Relaxed structures from a DFT study of the aqueous equilibrium [Zr(C2H4NO2)(OH)3(H2O)] + C2H5NO2 ⇌ [Zr(C2H4NO2)2(OH)2(H2O)2]; ligand, in any protonation state: glycinate

They can include metastable forms and fragments. Learned potentials proposed many of the starting structures.

A dissolved species (4 C, 14 H, 2 N, 8 O and 1 Zr atoms, singlet), relaxed in B3LYP-D4 in a continuum of water:
29
pbc="F F F"
Zr -0.894 -1.315 -0.647
N -1.762 1.865 1.032
C -1.598 2.703 -0.176
C -0.791 2.027 -1.285
O -0.387 2.741 -2.212
O -0.602 0.765 -1.21
H -0.833 1.66 1.472
H -2.344 2.346 1.726
H -1.109 3.645 0.102
H -2.594 2.938 -0.58
N 2.948 -1.304 0.384
C 2.678 0.003 0.989
C 1.208 0.227 1.318
O 0.879 1.292 1.873
O 0.371 -0.692 1.004
H 2.831 -2.049 1.075
H 3.922 -1.345 0.078
H 2.963 0.793 0.275
H 3.256 0.184 1.911
O -2.643 -0.592 0.185
O -1.553 -1.844 -2.463
O -1.028 -3.123 0.211
O 1.184 -1.632 -1.516
H -2.215 0.938 0.799
H -0.878 -3.373 1.133
H 1.369 -2.376 -2.107
H -1.161 -1.771 -3.343
H -3.168 -1.148 0.778
H 1.951 -1.564 -0.807

A dissolved species (4 C, 12 H, 2 N, 7 O and 1 Zr atoms, singlet), relaxed in B3LYP-D4 in a continuum of water:
26
pbc="F F F"
Zr -1.12 -0.117 1.088
N -1.3 0.157 -1.303
C -1.321 -1.134 -2.006
C -1.836 -2.242 -1.09
O -2.201 -3.325 -1.562
O -1.823 -1.97 0.173
H -0.557 0.754 -1.672
H -2.175 0.661 -1.469
H -0.293 -1.411 -2.286
H -1.92 -1.11 -2.927
N 2.021 1.606 -0.268
C 2.866 0.596 0.412
C 2.139 -0.726 0.65
O 2.813 -1.697 1.012
O 0.871 -0.741 0.469
H 2.523 2.498 -0.353
H 1.11 1.778 0.272
H 3.773 0.42 -0.181
H 3.165 1.003 1.389
O -2.947 0.586 1.373
O -0.256 1.764 1.122
O -0.796 -0.931 2.901
H -0.102 -1.558 3.148
H -3.612 1.263 1.203
H -0.791 2.57 1.123
H 1.77 1.307 -1.218

A dissolved species (4 C, 14 H, 2 N, 8 O and 1 Zr atoms, singlet), relaxed in B3LYP-D4 in a continuum of water:
29
pbc="F F F"
Zr -0.648 -1.37 -0.817
N 2.486 0.446 0.627
C 3.072 0.002 -0.66
C 2.087 0.116 -1.824
O 2.547 0.168 -2.971
O 0.841 0.124 -1.527
H 3.146 0.284 1.398
H 1.566 -0.061 0.86
H 3.353 -1.057 -0.559
H 3.977 0.585 -0.869
N -0.992 1.726 1.468
C -2.458 1.639 1.28
C -2.845 0.972 -0.039
O -1.901 0.444 -0.725
O -4.04 0.976 -0.357
H -0.558 2.326 0.756
H -0.768 2.13 2.385
H -2.895 2.646 1.326
H -2.876 1.043 2.104
O 0.11 -0.678 1.11
O -2.21 -2.387 -0.032
O 0.7 -2.886 -0.722
O -1.079 -1.712 -2.783
H 2.283 1.453 0.614
H -0.532 0.755 1.399
H 0.06 -1.285 1.862
H -3.072 -2.012 0.194
H 1.263 -3.04 0.05
H -0.616 -1.348 -3.549

A dissolved species (4 C, 12 H, 2 N, 7 O and 1 Zr atoms, singlet), relaxed in B3LYP-D4 in a continuum of water:
26
pbc="F F F"
Zr 0.565 -0.268 0.149
N -1.302 -1.218 -1.01
C -2.569 -1.072 -0.278
C -2.319 -0.86 1.213
O -1.109 -0.55 1.54
O -3.251 -0.957 2.02
H -1.087 -2.207 -1.151
H -1.376 -0.807 -1.943
H -3.238 -1.935 -0.417
H -3.102 -0.18 -0.639
N 2.01 1.55 -0.429
C 1.35 2.852 -0.274
C -0.149 2.692 -0.494
O -0.585 1.474 -0.398
O -0.873 3.665 -0.714
H 2.873 1.51 0.118
H 2.278 1.404 -1.405
H 1.749 3.621 -0.952
H 1.486 3.211 0.758
O 0.618 -2.561 0.724
O 1.684 -0.075 1.823
O 1.61 -1.038 -1.394
H 0.284 -2.763 1.613
H 1.494 -2.976 0.669
H 1.479 -0.583 2.622
H 1.479 -1.928 -1.752

A dissolved species with 12 outer waters (4 C, 36 H, 2 N, 19 O and 1 Zr atoms, singlet), relaxed in B3LYP-D4 in a continuum of water:
62
pbc="F F F"
Zr -0.446 -0.188 0.181
N -2.22 -1.443 -0.849
C -3.541 -0.899 -0.504
C -3.493 -0.161 0.829
O -2.301 0.143 1.251
O -4.526 0.139 1.428
H -2.127 -2.397 -0.497
H -2.113 -1.494 -1.864
H -4.322 -1.671 -0.463
H -3.842 -0.161 -1.263
N -0.059 2.12 0.507
C -1.06 2.998 -0.106
C -1.601 2.332 -1.357
O -1.355 1.07 -1.446
O -2.241 2.984 -2.196
H 0.063 2.345 1.495
H 0.857 2.275 0.055
H -0.664 3.994 -0.356
H -1.905 3.135 0.587
O -0.434 -2.311 1.056
O 0.925 -0.013 1.743
O 0.774 -0.823 -1.245
H -0.687 -2.346 2.024
H 0.461 -2.731 1.002
H 1.169 -0.798 2.27
H 0.77 -0.852 -2.226
O -1.693 -0.069 -3.923
H -2.106 0.656 -4.442
H -1.616 0.329 -3.024
O 0.483 1.679 3.782
H 1.189 1.595 4.44
H 0.729 1.055 3.046
O 0.919 -0.668 -4.01
H 1.054 -1.497 -4.493
H -0.041 -0.434 -4.129
O -2.938 2.277 -4.759
H -2.448 2.878 -5.339
H -2.698 2.555 -3.841
O -1.89 0.238 4.019
H -2.131 0.301 3.069
H -1.073 0.784 4.084
O -0.911 -2.333 3.696
H -1.257 -1.426 3.887
H 0.054 -2.275 3.858
O 2.596 2.473 -0.919
H 2.74 1.875 -1.685
H 2.988 1.981 -0.165
O 2.135 -3.298 1.004
H 2.668 -2.698 0.419
H 2.365 -4.205 0.753
O 3.313 -1.405 -0.587
H 3.546 -0.693 0.047
H 2.379 -1.183 -0.846
O 3.399 0.805 1.152
H 3.89 1.007 1.962
H 2.476 0.554 1.439
O 3.229 0.59 -2.958
H 3.494 -0.088 -2.31
H 2.424 0.215 -3.375
O 1.86 -2.15 3.459
H 2.672 -1.99 3.961
H 2.119 -2.681 2.671

A dissolved species with 12 outer waters (4 C, 36 H, 2 N, 19 O and 1 Zr atoms, singlet), relaxed in B3LYP-D4 in a continuum of water:
62
pbc="F F F"
Zr 0.162 0.648 0.266
N -1.87 0.122 -0.882
C -3.077 0.281 -0.058
C -2.712 0.282 1.418
O -1.484 0.509 1.699
O -3.585 0.093 2.288
H -1.808 -0.84 -1.221
H -1.921 0.71 -1.716
H -3.824 -0.501 -0.254
H -3.552 1.251 -0.268
N 1.886 2.216 -0.222
C 1.464 3.6 0.04
C -0.048 3.715 -0.093
O -0.685 2.582 -0.089
O -0.603 4.811 -0.162
H 2.732 1.988 0.305
H 2.121 2.105 -1.21
H 1.952 4.327 -0.626
H 1.718 3.87 1.076
O 0.066 -1.64 0.777
O 1.333 0.6 1.962
O 0.941 -0.143 -1.437
H 0.034 -1.749 1.768
H 0.93 -2.025 0.488
H 1.012 0.002 2.666
H 0.53 -0.928 -1.875
O -2.302 -0.886 4.536
H -2.832 -1.63 4.861
H -2.819 -0.512 3.782
O 2.135 -3.986 -2.27
H 2.812 -3.946 -2.963
H 2.47 -3.404 -1.55
O -1.809 -3.142 -0.603
H -1.797 -4.082 -0.371
H -1.184 -2.708 0.022
O 3.812 -0.489 1.546
H 4.106 -0.837 2.401
H 2.934 -0.063 1.729
O 0.108 -1.56 3.453
H -0.766 -1.362 3.879
H 0.514 -2.261 3.983
O -6.227 -0.412 1.651
H -5.274 -0.254 1.85
H -6.285 -1.362 1.469
O 0.45 4.055 -3.468
H 1.032 4.456 -2.806
H 0.699 3.102 -3.478
O 2.72 2.55 3.275
H 3.647 2.322 3.115
H 2.208 1.861 2.782
O 1.053 1.372 -3.644
H 1.077 0.842 -2.799
H 1.909 1.216 -4.071
O -0.925 -0.476 -4.553
H -0.674 -1.205 -3.947
H -0.272 0.225 -4.346
O 2.58 -2.107 -0.304
H 2.238 -1.346 -0.824
H 3.153 -1.684 0.378
O -0.116 -2.404 -2.684
H -0.755 -2.764 -2.028
H 0.666 -3.003 -2.643

A dissolved species with 12 outer waters (4 C, 36 H, 2 N, 19 O and 1 Zr atoms, singlet), relaxed in B3LYP-D4 in a continuum of water:
62
pbc="F F F"
Zr -1.02 0.455 0.57
N -1.234 0.364 -1.82
C -2.116 -0.722 -2.263
C -2.184 -1.826 -1.219
O -2.627 -2.947 -1.524
O -1.783 -1.517 -0.035
H -0.301 0.241 -2.236
H -1.591 1.268 -2.141
H -1.809 -1.156 -3.227
H -3.143 -0.344 -2.385
N 2.372 1.348 -1.034
C 3.079 0.471 -0.076
C 2.153 -0.607 0.465
O 2.643 -1.541 1.137
O 0.918 -0.495 0.21
H 2.99 2.096 -1.367
H 1.517 1.785 -0.594
H 3.945 0.01 -0.568
H 3.441 1.073 0.769
O -2.805 1.365 0.685
O 0.065 2.174 0.254
O -0.811 -0.005 2.519
H -0.167 -0.64 2.906
H -2.933 2.134 1.282
H -0.394 3.026 0.085
H 2.053 0.787 -1.858
O 1.614 2.914 2.366
H 1.097 2.644 1.562
H 1.891 3.825 2.191
O 0.446 -3.416 0.403
H -0.253 -2.736 0.433
H 1.226 -2.97 0.783
O 1.414 -0.417 -2.989
H 1.645 -0.403 -3.929
H 1.311 -1.377 -2.745
O -0.729 2.409 3.823
H 0.123 2.725 3.446
H -0.804 1.497 3.442
O 1.115 -1.774 3.505
H 1.685 -1.799 2.707
H 0.746 -2.669 3.571
O 1.072 -3.019 -2.331
H 0.303 -3.38 -2.829
H 0.857 -3.178 -1.384
O -1.189 -4.028 -3.643
H -1.834 -3.654 -3.003
H -1.374 -3.574 -4.478
O -1.427 4.528 0.022
H -1.02 5.405 0.087
H -1.871 4.367 0.891
O -3.157 2.942 -1.607
H -3.155 2.306 -0.856
H -2.58 3.653 -1.267
O 5.34 -1.659 1.752
H 5.528 -0.863 2.271
H 4.383 -1.587 1.528
O -1.786 -5.198 -0.074
H -2.157 -4.416 -0.539
H -0.914 -4.881 0.219
O -2.613 3.638 2.322
H -3.255 4.106 2.876
H -1.939 3.244 2.942

A dissolved species with 12 outer waters (4 C, 36 H, 2 N, 19 O and 1 Zr atoms, singlet), relaxed in B3LYP-D4 in a continuum of water:
62
pbc="F F F"
Zr -0.649 -0.195 0.692
N -0.909 0.092 -1.677
C -1.604 -1.046 -2.297
C -1.335 -2.307 -1.487
O -1.422 -3.435 -1.989
O -1.032 -2.102 -0.251
H 0.037 0.145 -2.064
H -1.375 0.97 -1.909
H -1.315 -1.202 -3.346
H -2.69 -0.872 -2.265
N 2.534 1.91 0.197
C 3.299 0.799 0.8
C 2.621 -0.545 0.579
O 3.253 -1.582 0.856
O 1.43 -0.533 0.131
H 2.968 2.811 0.424
H 1.534 1.93 0.527
H 4.312 0.779 0.376
H 3.382 0.962 1.885
O -2.663 0.105 0.975
O -0.186 1.793 0.826
O -0.228 -1.081 2.457
H 0.235 -1.947 2.444
H -2.9 0.3 1.902
H -0.601 2.463 0.236
H 2.502 1.817 -0.856
O 0.691 -4.78 -0.559
H -0.119 -4.408 -0.964
H 0.768 -4.345 0.319
O 0.061 2.934 -3.205
H -0.498 3.169 -2.424
H 0.238 3.775 -3.652
O -4.364 -1.845 0.063
H -3.755 -1.14 0.397
H -5.242 -1.438 0.082
O -2.269 0.349 3.917
H -1.615 -0.307 3.602
H -1.789 1.2 3.819
O 1.663 -1.062 -2.987
H 1.717 -1.338 -3.913
H 2.039 -1.819 -2.467
O -3.639 1.855 -0.846
H -3.344 1.22 -0.14
H -4.46 2.246 -0.515
O 1.391 0.618 3.99
H 0.837 1.422 3.934
H 0.876 -0.032 3.459
O -0.596 2.564 3.385
H -0.459 2.382 2.416
H -0.725 3.52 3.468
O 2.38 1.577 -2.545
H 1.552 2.055 -2.792
H 2.188 0.624 -2.71
O 1.307 -3.395 1.852
H 2.046 -2.844 1.506
H 1.706 -3.959 2.531
O 2.719 -3.139 -1.534
H 2.973 -2.708 -0.694
H 2.001 -3.763 -1.27
O -1.469 3.451 -0.976
H -1.677 4.372 -0.76
H -2.333 2.959 -0.954

A dissolved species with 12 outer waters (4 C, 38 H, 2 N, 20 O and 1 Zr atoms, singlet), relaxed in B3LYP-D4 in a continuum of water:
65
pbc="F F F"
Zr -0.297 -0.419 -0.458
N -1.009 2.809 1.222
C -0.603 3.652 0.08
C 0.265 2.889 -0.916
O 0.961 3.525 -1.721
O 0.205 1.614 -0.882
H -0.172 2.484 1.747
H -1.608 3.31 1.908
H -0.06 4.531 0.45
H -1.504 3.997 -0.449
N 3.487 -0.601 0.684
C 3.213 0.668 1.358
C 1.755 0.858 1.747
O 1.454 1.863 2.42
O 0.895 -0.01 1.354
H 3.392 -1.382 1.336
H 4.455 -0.61 0.357
H 3.459 1.497 0.675
H 3.818 0.82 2.269
O -2.024 0.349 0.326
O -0.971 -0.843 -2.279
O -0.507 -2.317 0.319
O 1.772 -0.824 -1.28
H -1.517 1.944 0.914
H -0.18 -2.509 1.211
H 1.911 -1.64 -1.826
H -0.499 -1.064 -3.116
H -2.586 -0.125 0.976
H 2.5 -0.797 -0.532
O -2.321 3.584 3.646
H -3.224 3.248 3.742
H -1.74 2.877 4.028
O -3.426 -1.186 2.192
H -3.471 -1.99 1.618
H -4.326 -1.016 2.507
O -3.077 -3.155 0.357
H -3.125 -4.108 0.526
H -2.107 -2.93 0.333
O 0.051 -4.355 -1.381
H -0.155 -3.641 -0.72
H 0.337 -5.115 -0.854
O 5.142 1.656 -1.58
H 4.257 1.61 -2.021
H 5.742 1.982 -2.267
O -0.513 1.686 4.492
H 0.221 1.845 3.865
H -0.805 0.778 4.239
O 2.659 1.443 -2.748
H 2.294 0.659 -2.283
H 2.082 2.185 -2.463
O -3.474 -2.041 -2.233
H -3.441 -2.49 -1.364
H -2.597 -1.594 -2.292
O 1.926 -3.058 -2.8
H 2.745 -3.559 -2.925
H 1.299 -3.649 -2.3
O -0.95 -0.845 3.448
H -1.838 -0.972 3.049
H -0.37 -0.605 2.699
O 0.47 -1.517 -4.537
H -0.028 -2.062 -5.164
H 1.05 -2.148 -4.051
O -3.431 1.819 -1.496
H -2.924 1.723 -2.315
H -2.936 1.269 -0.839

A dissolved species with 12 outer waters (4 C, 38 H, 2 N, 20 O and 1 Zr atoms, singlet), relaxed in B3LYP-D4 in a continuum of water:
65
pbc="F F F"
Zr 0.148 -0.724 -0.532
N -1.455 2.729 0.007
C -1.023 3.05 -1.37
C 0.24 2.305 -1.779
O 0.822 2.655 -2.818
O 0.615 1.334 -1.037
H -0.769 3.106 0.71
H -2.363 3.165 0.205
H -0.86 4.132 -1.457
H -1.818 2.764 -2.073
N 4.015 -0.164 0
C 3.53 0.989 0.762
C 2.221 0.732 1.489
O 1.872 1.497 2.405
O 1.505 -0.27 1.113
H 4.372 -0.882 0.634
H 4.806 0.122 -0.58
H 3.326 1.819 0.064
H 4.26 1.364 1.498
O -1.468 -0.031 0.524
O -0.743 -0.912 -2.354
O -0.092 -2.653 0.022
O 2.146 -1.251 -1.507
H -1.555 1.694 0.169
H -0.582 -2.951 0.829
H 2.27 -2.232 -1.522
H -1.221 -1.746 -2.501
H -2.284 -0.576 0.519
H 2.917 -0.852 -0.929
O -0.772 0.724 3.057
H -1.085 0.455 2.154
H 0.163 0.989 2.902
O -1.71 -3.346 2.124
H -2.452 -2.843 1.73
H -1.361 -2.787 2.86
O -1.618 3.218 3.784
H -2.506 3.402 3.443
H -1.438 2.273 3.545
O -0.432 -1.853 4.065
H 0.446 -2.105 3.701
H -0.559 -0.92 3.769
O 1.975 -2.522 2.746
H 1.8 -3.333 2.246
H 1.852 -1.802 2.093
O -1.068 2.669 -4.982
H -0.354 2.822 -4.334
H -1.61 1.97 -4.548
O -3.512 -1.953 0.44
H -4.478 -1.894 0.415
H -3.247 -2.486 -0.346
O 0.323 3.834 1.878
H -0.329 3.764 2.614
H 0.954 3.106 2.05
O -2.494 0.668 -3.665
H -1.835 0.131 -3.149
H -3.094 1.035 -2.999
O 2.013 -3.964 -1.079
H 1.186 -3.648 -0.633
H 1.711 -4.52 -1.813
O 2.462 0.52 -3.731
H 2.35 -0.151 -3.028
H 1.925 1.279 -3.421
O -2.241 -3.356 -1.589
H -2.377 -4.303 -1.739
H -1.416 -3.285 -1.05

A dissolved species with 12 outer waters (4 C, 38 H, 2 N, 20 O and 1 Zr atoms, singlet), relaxed in B3LYP-D4 in a continuum of water:
65
pbc="F F F"
Zr -0.195 -0.274 -0.562
N -1.869 -1.143 -2.063
C -3.156 -1.388 -1.405
C -2.96 -1.62 0.085
O -1.825 -1.211 0.558
O -3.846 -2.128 0.779
H -1.498 -2.016 -2.44
H -1.994 -0.495 -2.849
H -3.707 -2.235 -1.839
H -3.794 -0.495 -1.503
N 1.022 1.792 -0.759
C 0.183 2.974 -1.003
C -1.274 2.588 -1.217
O -1.553 1.338 -1.078
O -2.113 3.452 -1.501
H 1.561 1.917 0.097
H 1.7 1.673 -1.512
H 0.525 3.537 -1.883
H 0.22 3.658 -0.144
O 0.157 -2.582 -0.798
O 1.496 -0.686 0.647
O 0.815 -0.362 -2.386
H -0.024 -3.12 0.017
H 1.072 -2.832 -1.092
H 1.839 -1.581 0.509
H 0.678 -1.155 -2.925
O -0.505 1.001 1.425
H -0.138 0.535 2.209
H -1.466 1.174 1.633
O -2.456 1.039 -4.222
H -1.498 1.283 -4.227
H -2.851 1.635 -3.569
O 3.505 3.106 1.373
H 4.17 3.286 2.054
H 3.689 2.182 1.072
O 2.702 -3.162 -1.559
H 3.108 -2.277 -1.741
H 3.217 -3.532 -0.826
O -3.066 1.457 2.075
H -3.224 0.795 2.795
H -3.648 1.181 1.35
O 3.524 -0.596 -2.151
H 2.556 -0.407 -2.252
H 3.765 -0.169 -1.302
O -0.324 -4.073 1.432
H 0.486 -4.479 1.775
H -0.618 -3.449 2.136
O 0.929 3.3 2.473
H 1.828 3.213 2.084
H 0.413 2.576 2.066
O 0.242 1.597 -4.142
H 0.508 0.878 -3.506
H 0.699 1.388 -4.969
O -1.292 -2.023 3.089
H -1.519 -1.67 2.192
H -0.479 -1.532 3.332
O -3.34 -0.423 4.061
H -3.114 -0.063 4.933
H -2.602 -1.039 3.835
O 3.855 0.537 0.455
H 2.969 0.096 0.604
H 4.487 0.034 0.99
O 1.005 -0.47 3.237
H 1.651 0.048 3.738
H 1.372 -0.586 2.315

A dissolved species with 12 outer waters (4 C, 38 H, 2 N, 20 O and 1 Zr atoms, singlet), relaxed in B3LYP-D4 in a continuum of water:
65
pbc="F F F"
Zr 0.112 0.398 -0.315
N -1.509 -0.072 -2.089
C -2.892 0.094 -1.625
C -2.963 -0.044 -0.113
O -1.828 -0.167 0.485
O -4.041 -0.008 0.496
H -1.356 -1.032 -2.4
H -1.344 0.532 -2.902
H -3.588 -0.626 -2.081
H -3.252 1.101 -1.879
N 1.673 2.239 -0.159
C 1.052 3.565 -0.253
C -0.349 3.457 -0.834
O -0.822 2.27 -0.954
O -0.974 4.482 -1.151
H 2.198 2.145 0.71
H 2.344 2.103 -0.917
H 1.642 4.264 -0.864
H 0.953 4.007 0.749
O 0.039 -1.899 -0.696
O 1.599 -0.362 0.964
O 1.349 0.23 -1.994
H 0.766 -2.453 -0.335
H -0.791 -2.398 -0.458
H 2.384 -0.695 0.489
H 1.11 -0.475 -2.614
O -0.265 1.526 1.71
H 0.421 1.474 2.409
H -1.153 1.43 2.135
O -2.046 -3.407 0.091
H -2.052 -3.065 1.015
H -1.551 -4.258 0.137
O -1.229 1.933 -4.368
H -0.278 2.146 -4.186
H -1.281 1.764 -5.32
O -1.806 -2.066 2.542
H -1.862 -1.272 1.97
H -0.835 -2.188 2.672
O -2.81 1.408 2.811
H -2.837 0.896 3.633
H -3.311 0.868 2.166
O 1.342 2.402 -3.59
H 2.022 2.291 -4.27
H 1.413 1.595 -3.01
O -0.361 -5.62 0.105
H 0.441 -5.072 0.281
H -0.432 -6.216 0.866
O 2.026 0.974 3.184
H 2.738 1.627 3.118
H 2.03 0.465 2.318
O 1.67 -3.807 0.52
H 1.556 -3.407 1.418
H 2.62 -3.956 0.408
O 3.659 -0.861 -1.022
H 2.892 -0.408 -1.455
H 4.338 -0.176 -0.935
O 2.136 -1.166 4.915
H 2.192 -0.336 4.382
H 3.056 -1.419 5.085
O 0.949 -2.324 2.66
H 1.159 -1.562 2.048
H 1.385 -2.078 3.507
O -2.851 3.883 -3.163
H -2.274 4.12 -2.404
H -2.326 3.205 -3.642
